Relaxed structures: Pbca HfO2(011) on P63mc GaN(11-20)

1 cell of HfO2(011) on 2 of GaN(11-20), with [100] along [0001]; the film is strained by +2.9% and −2.0% in the plane and +0.0% along its normal. The learned potential PET-MAD placed the film on the substrate, for up to three pairs of terminations. DFT then relaxed up to 6 Å on each side of the interface, with the rest of the substrate held and the rest of the film rigid, and the same atoms of each slab alone.

The interface (48 Ga, 32 Hf, 48 N and 64 O atoms), relaxed in r2SCAN+rVV10:
192
Lattice="5.1828 0 0 0 11.0241 0 0 0 50.4" pbc="T T F"
N 3.25 0.934 6.81
N 0.658 4.575 6.81
N 3.25 6.446 6.81
N 0.658 10.087 6.81
Ga 5.057 0.725 7.038
Ga 2.465 4.783 7.036
Ga 5.057 6.237 7.038
Ga 2.465 10.295 7.036
N 0.642 1.835 8.397
Ga 2.592 1.857 8.358
N 3.233 3.675 8.397
Ga 5.181 3.653 8.358
N 0.642 7.347 8.397
Ga 2.592 7.369 8.358
N 3.233 9.187 8.397
Ga 5.181 9.165 8.358
N 3.223 0.927 9.986
Ga 5.177 0.911 10.014
N 0.632 4.583 9.986
Ga 2.586 4.6 10.014
N 3.223 6.439 9.986
Ga 5.177 6.424 10.014
N 0.632 10.095 9.986
Ga 2.586 10.112 10.014
N 0.639 1.837 11.581
Ga 2.591 1.837 11.581
Ga 0 3.675 11.581
N 3.23 3.675 11.581
N 0.639 7.349 11.581
Ga 2.591 7.349 11.581
Ga 0 9.187 11.581
N 3.23 9.187 11.581
Ga 0 0.919 13.172
N 3.23 0.919 13.172
N 0.639 4.593 13.172
Ga 2.591 4.593 13.172
Ga 0 6.431 13.172
N 3.23 6.431 13.172
N 0.639 10.105 13.172
Ga 2.591 10.105 13.172
N 0.639 1.837 14.763
Ga 2.591 1.837 14.763
Ga 0 3.675 14.763
N 3.23 3.675 14.763
N 0.639 7.349 14.763
Ga 2.591 7.349 14.763
Ga 0 9.187 14.763
N 3.23 9.187 14.763
Ga 0 0.919 16.354
N 3.23 0.919 16.354
N 0.639 4.593 16.354
Ga 2.591 4.593 16.354
Ga 0 6.431 16.354
N 3.23 6.431 16.354
N 0.639 10.105 16.354
Ga 2.591 10.105 16.354
N 0.639 1.837 17.945
Ga 2.591 1.837 17.945
Ga 0 3.675 17.945
N 3.23 3.675 17.945
N 0.639 7.349 17.945
Ga 2.591 7.349 17.945
Ga 0 9.187 17.945
N 3.23 9.187 17.945
N 3.234 0.924 19.541
N 0.645 4.598 19.518
Ga 2.591 4.6 19.5
N 3.229 6.435 19.518
Ga 5.177 6.438 19.534
Ga 2.592 10.119 19.529
Ga 0.006 0.91 19.566
N 0.636 10.097 19.568
N 3.248 3.658 21.03
Ga 0.004 3.618 21.055
N 0.63 7.365 21.12
Ga 2.579 7.387 21.076
N 3.219 9.218 21.116
N 0.649 1.774 21.212
Ga 2.615 1.825 21.158
Ga 5.169 9.197 21.183
N 0.684 4.596 22.609
Ga 2.619 4.636 22.593
N 3.226 6.469 22.631
Ga 5.158 6.389 22.68
Ga 2.578 10.121 22.718
N 3.258 0.913 22.767
Ga 0.033 0.847 22.897
N 0.62 10.006 22.907
Ga 5.088 3.513 23.951
N 3.305 3.739 24.048
Ga 2.499 7.39 24.163
Ga 2.69 2.022 24.306
N 3.188 9.207 24.253
N 0.614 7.045 24.364
Ga 5.066 8.812 24.4
N 0.775 1.91 24.456
O 2.857 6.394 25.714
O 3.67 1.268 25.797
Hf 3.046 10.415 26.141
Hf 1.079 5.396 26.188
O 4.557 8.931 26.371
O 1.953 3.564 26.526
O 4.69 3.922 26.594
Hf 0.503 2.077 26.725
O 1.919 8.777 26.673
O 1.182 0.128 26.777
O 5.16 6.472 27.372
Hf 3.289 7.467 27.386
Hf 0.588 9.543 28.037
O 2.311 5.661 28.066
O 3.806 10.569 28.059
Hf 3.255 3.765 28.165
O 4.508 2.094 28.632
O 1.893 2.169 28.586
O 1.942 8.05 28.978
O 4.523 8.09 29.052
O 5.072 4.509 29.225
Hf 0.629 6.388 29.364
Hf 3.158 0.728 29.588
O 1.252 10.697 29.569
Hf 0.647 2.889 30.261
O 2.551 3.945 30.267
Hf 3.165 8.242 30.693
O 3.839 10.128 30.741
O 4.471 6.533 30.977
O 1.892 6.461 31.063
O 4.487 1.434 31.17
O 1.903 1.366 31.284
O 1.245 8.816 31.502
Hf 0.583 10.726 31.579
O 5.179 4.005 31.881
Hf 3.237 5.029 31.903
Hf 0.578 7.198 32.637
O 3.822 8.219 32.659
Hf 3.24 1.499 32.963
O 2.574 3.409 33.038
O 1.92 10.856 33.26
O 4.519 10.787 33.373
O 1.923 5.764 33.48
O 4.508 5.694 33.593
O 5.165 2.12 33.813
Hf 0.646 4.031 33.889
O 1.232 8.333 34.192
Hf 3.174 9.355 34.215
Hf 0.648 0.5 34.947
O 2.588 1.523 34.969
Hf 3.17 5.827 35.271
O 3.84 7.734 35.346
O 4.491 4.161 35.569
O 1.892 4.092 35.683
O 4.487 10.09 35.79
O 1.903 10.022 35.904
O 1.245 6.448 36.122
Hf 0.583 8.358 36.2
O 5.179 1.636 36.501
Hf 3.237 2.661 36.524
Hf 0.578 4.83 37.258
O 3.822 5.851 37.279
Hf 3.24 10.155 37.583
O 2.574 1.04 37.658
O 1.92 8.488 37.88
O 4.519 8.419 37.993
O 1.923 3.396 38.1
O 4.508 3.325 38.213
O 5.146 10.775 38.407
Hf 0.646 1.644 38.526
Hf 3.144 6.945 38.845
O 1.24 5.905 38.855
Hf 0.667 9.159 39.515
O 2.487 10.27 39.599
Hf 3.227 3.424 39.858
O 3.913 5.343 39.931
O 4.464 1.757 40.178
O 1.841 1.874 40.348
O 4.457 7.754 40.43
O 1.883 7.67 40.459
Hf 0.515 6.113 40.931
O 1.544 4.306 41.118
O 4.969 10.199 41.058
Hf 3.126 0.38 41.251
O 3.912 3.456 41.886
Hf 0.558 2.427 42.094
Hf 3.317 7.855 42.198
O 2.307 9.631 42.268
O 4.327 6.054 42.52
O 1.79 0.944 42.692
O 1.796 6.517 42.664
O 4.465 0.922 42.824
Hf 2.678 4.714 42.809
Hf 0.493 10.305 42.881
O 4.611 8.752 43.45
O 1.335 3.517 43.589

The strained slab of Pbca HfO2(011) alone (32 Hf and 64 O atoms), relaxed in r2SCAN+rVV10:
96
Lattice="5.1828 0 0 0 11.0241 0 0 0 32" pbc="T T F"
O 2.492 6.344 7.005
O 4.42 1.104 7.132
Hf 3.338 10.584 7.686
Hf 1.15 5.149 7.776
O 4.544 8.944 7.761
O 2.035 3.348 7.917
O 2.035 8.918 7.887
O 4.686 3.804 8.085
O 1.538 0.236 8.331
Hf 0.515 2.006 8.396
Hf 3.264 7.441 8.495
O 5.094 6.411 8.701
Hf 0.701 9.486 9.326
O 2.274 5.557 9.475
O 4.043 10.692 9.517
Hf 3.309 3.75 9.651
O 1.938 2.194 10.122
O 4.549 2.107 10.159
O 1.982 7.992 10.235
O 4.542 8.112 10.405
O 5.105 4.522 10.653
Hf 0.593 6.442 10.728
O 1.338 10.616 10.984
Hf 3.162 0.698 11.06
Hf 0.681 2.912 11.737
O 2.594 3.949 11.729
Hf 3.175 8.225 12.053
O 3.861 10.111 12.174
O 4.476 6.544 12.372
O 1.899 6.462 12.48
O 4.495 1.436 12.587
O 1.91 1.368 12.701
O 1.253 8.818 12.919
Hf 0.59 10.728 12.997
O 0.004 4.006 13.298
Hf 3.245 5.031 13.321
Hf 0.586 7.2 14.055
O 3.83 8.221 14.076
Hf 3.248 1.501 14.38
O 2.582 3.41 14.455
O 1.928 10.858 14.677
O 4.527 10.789 14.79
O 1.931 5.766 14.897
O 4.516 5.695 15.01
O 5.173 2.122 15.23
Hf 0.654 4.033 15.306
O 1.24 8.335 15.609
Hf 3.182 9.356 15.632
Hf 0.656 0.501 16.365
O 2.596 1.525 16.387
Hf 3.178 5.829 16.688
O 3.847 7.736 16.764
O 4.499 4.162 16.986
O 1.899 4.094 17.1
O 4.495 10.092 17.207
O 1.91 10.023 17.321
O 1.253 6.449 17.54
Hf 0.59 8.36 17.617
O 0.004 1.638 17.918
Hf 3.245 2.662 17.941
Hf 0.586 4.831 18.675
O 3.83 5.853 18.696
Hf 3.248 10.157 19
O 2.582 1.042 19.075
O 1.928 8.49 19.297
O 4.527 8.421 19.41
O 1.931 3.398 19.518
O 4.516 3.327 19.63
O 5.154 10.777 19.825
Hf 0.654 1.646 19.943
O 1.248 5.906 20.272
Hf 3.152 6.946 20.262
Hf 0.675 9.161 20.932
O 2.494 10.272 21.017
Hf 3.235 3.425 21.275
O 3.921 5.344 21.349
O 4.472 1.758 21.595
O 1.848 1.875 21.765
O 4.464 7.756 21.848
O 1.891 7.671 21.877
Hf 0.523 6.114 22.349
O 1.552 4.307 22.535
O 4.977 10.201 22.475
Hf 3.133 0.381 22.668
O 3.92 3.457 23.303
Hf 0.566 2.429 23.511
Hf 3.324 7.857 23.615
O 2.314 9.632 23.685
O 4.335 6.055 23.937
O 1.798 0.946 24.109
O 1.804 6.518 24.082
O 4.473 0.924 24.242
Hf 2.686 4.715 24.226
Hf 0.501 10.307 24.298
O 4.619 8.754 24.867
O 1.343 3.519 25.006
